Relaxed structures: RaIrPtSe6

In RaIrPtSe6, every Pt atom was replaced by Ni or Pd. Each began in the structure of RaIrPtSe6, and the atoms and the lattice relaxed within its symmetry.

RaIrPtSe6 (P312), relaxed in rMS-RPBEl (VASP):
{"group": "P312", "cell": {"a": 6.487, "c": 7.436}, "sites": [["Ir", "1b", 0, 0, 0.5], ["Pt", "1f", "2/3", "1/3", 0.5], ["Ra", "1c", "1/3", "2/3", 0], ["Se", "6l", 0.331, 0.0673, 0.6982]]}

RaIrNiSe6 (P-6m2), relaxed in PBEsol (VASP):
{"group": "P-6m2", "cell": {"a": 6.572, "c": 6.117}, "sites": [["Ir", "1f", "2/3", "1/3", 0.5], ["Ni", "1d", "1/3", "2/3", 0.5], ["Ra", "1a", 0, 0, 0], ["Se", "6n", 0.0073, 0.5037, 0.2552]]}

RaIrNiSe6 (P-6m2), relaxed in rMS-RPBEl (VASP) (doubtful: the cell's symmetry or starting geometry may have kept it from a lower structure):
{"group": "P-6m2", "cell": {"a": 6.544, "c": 6.595}, "sites": [["Ir", "1f", "2/3", "1/3", 0.5], ["Ni", "1d", "1/3", "2/3", 0.5], ["Ra", "1a", 0, 0, 0], ["Se", "6n", 0.0064, 0.5032, 0.2701]]}

RaIrPdSe6 (P-6m2), relaxed in PBEsol (VASP):
{"group": "P-6m2", "cell": {"a": 6.636, "c": 6.255}, "sites": [["Ir", "1f", "2/3", "1/3", 0.5], ["Pd", "1d", "1/3", "2/3", 0.5], ["Ra", "1a", 0, 0, 0], ["Se", "6n", 0.5025, 0.005, 0.2475]]}

RaIrPdSe6 (P-6m2), relaxed in rMS-RPBEl (VASP) (doubtful: the cell's symmetry or starting geometry may have kept it from a lower structure):
{"group": "P-6m2", "cell": {"a": 6.642, "c": 6.659}, "sites": [["Ir", "1f", "2/3", "1/3", 0.5], ["Pd", "1d", "1/3", "2/3", 0.5], ["Ra", "1a", 0, 0, 0], ["Se", "6n", 0.5029, 0.0058, 0.2627]]}

RaIrNiSe6 (P312), held on the lattice of RaIrPtSe6, relaxed in r2SCAN (VASP):
{"group": "P312", "cell": {"a": 6.411, "c": 7.528}, "sites": [["Ir", "1b", 0, 0, 0.5], ["Ni", "1f", "2/3", "1/3", 0.5], ["Ra", "1c", "1/3", "2/3", 0], ["Se", "6l", 0.3437, 0.0844, 0.6936]]}

RaIrNiSe6 (P312), held on the lattice of RaIrPtSe6, relaxed in PBEsol (VASP):
{"group": "P312", "cell": {"a": 6.345, "c": 7.442}, "sites": [["Ir", "1b", 0, 0, 0.5], ["Ni", "1f", "2/3", "1/3", 0.5], ["Ra", "1c", "1/3", "2/3", 0], ["Se", "6l", 0.3443, 0.0937, 0.699]]}

RaIrNiSe6 (P312), held on the lattice of RaIrPtSe6, relaxed in rMS-RPBEl (VASP):
{"group": "P312", "cell": {"a": 6.487, "c": 7.436}, "sites": [["Ir", "1b", 0, 0, 0.5], ["Ni", "1f", "2/3", "1/3", 0.5], ["Ra", "1c", "1/3", "2/3", 0], ["Se", "6l", 0.3431, 0.0985, 0.6962]]}
